Relaxed crystal structures

Na4ZnP2 (R-3m), relaxed in r2SCAN:
{"group": "R-3m", "cell": {"a": 4.967, "c": 24.416}, "sites": [["Zn", "3a", 0, 0, 0], ["P", "6c", 0, 0, 0.0897], ["Na", "6c", 0, 0, 0.208], ["Na", "6c", 0, 0, 0.3969]]}

CdZnSi2P4 (I-4), relaxed in r2SCAN+rVV10:
{"group": "I-4", "cell": {"a": 5.511, "c": 10.482}, "sites": [["Zn", "2a", 0, 0, 0], ["Cd", "2c", 0, 0.5, 0.25], ["Si", "2b", 0, 0, 0.5], ["Si", "2d", 0, 0.5, 0.75], ["P", "8g", 0.2811, 0.2383, 0.1196]]}

MgZnGe2P4 (I-4), relaxed in r2SCAN+rVV10:
{"group": "I-4", "cell": {"a": 5.571, "c": 10.728}, "sites": [["Zn", "2a", 0, 0, 0], ["Mg", "2c", 0, 0.5, 0.25], ["Ge", "2b", 0, 0, 0.5], ["Ge", "2d", 0, 0.5, 0.75], ["P", "8g", 0.2668, 0.2406, 0.121]]}

MgZn3Si4P8 (P-4), relaxed in r2SCAN+rVV10:
{"group": "P-4", "cell": {"a": 5.434, "c": 10.441}, "sites": [["Mg", "1a", 0, 0, 0], ["Zn", "1d", 0.5, 0.5, 0.5], ["Zn", "2g", 0, 0.5, 0.2525], ["Si", "1b", 0, 0, 0.5], ["Si", "1c", 0.5, 0.5, 0], ["Si", "2g", 0, 0.5, 0.747], ["P", "4h", 0.2772, 0.2577, 0.1305], ["P", "4h", 0.7685, 0.7512, 0.6236]]}

MgZnSi2P4 (P2221), relaxed in r2SCAN+rVV10:
{"group": "P222_1", "cell": {"a": 5.514, "b": 10.412, "c": 5.511}, "sites": [["Zn", "2c", 0, 0.8775, 0.25], ["Mg", "2d", 0.5, 0.6272, 0.25], ["Si", "2c", 0, 0.372, 0.25], ["Si", "2d", 0.5, 0.1222, 0.25], ["P", "2a", 0.271, 0, 0], ["P", "2b", 0.2122, 0.5, 0], ["P", "4e", 0.2436, 0.2435, 0.4708]]}

MgZnSi2P4 (P21), relaxed in r2SCAN+rVV10:
{"group": "P2_1", "cell": {"a": 7.763, "b": 6.261, "c": 6.52, "beta": 89.91}, "sites": [["Mg", "2a", 0.6236, 0, 0.0906], ["Zn", "2a", 0.8797, 0.0065, 0.5878], ["Si", "2a", 0.1214, 0.0038, 0.0747], ["Si", "2a", 0.3692, 0.003, 0.5706], ["P", "2a", 0.1091, 0.3646, 0.0769], ["P", "2a", 0.3829, 0.3635, 0.5478], ["P", "2a", 0.6452, 0.4009, 0.1004], ["P", "2a", 0.8692, 0.3857, 0.5969]]}

MgZnSi2P4 (Pc), relaxed in r2SCAN+rVV10:
{"group": "Pn", "cell": {"a": 6.272, "b": 6.519, "c": 7.758, "beta": 89.9}, "sites": [["Mg", "2a", 0, 0.8377, 0.622], ["Zn", "2a", 0.0031, 0.3388, 0.877], ["Si", "2a", 0.0013, 0.8191, 0.1253], ["Si", "2a", 0.0014, 0.3254, 0.3728], ["P", "2a", 0.3615, 0.8011, 0.1169], ["P", "2a", 0.3618, 0.3259, 0.3908], ["P", "2a", 0.4013, 0.848, 0.6331], ["P", "2a", 0.3806, 0.3505, 0.8568]]}

MgZnSi2P4 (C2), relaxed in r2SCAN+rVV10:
{"group": "C2", "cell": {"a": 11.776, "b": 5.515, "c": 11.017, "beta": 117.93}, "sites": [["Mg", "4c", 0.1266, 0, 0.1899], ["Zn", "4c", 0.1235, 0.9967, 0.6853], ["Si", "4c", 0.124, 0.4962, 0.4396], ["Si", "4c", 0.1262, 0.5006, 0.9356], ["P", "2a", 0, 0.7081, 0], ["P", "2b", 0, 0.7299, 0.5], ["P", "4c", 0.0061, 0.2779, 0.7465], ["P", "4c", 0.2451, 0.2328, 0.6075], ["P", "4c", 0.2449, 0.7634, 0.887]]}
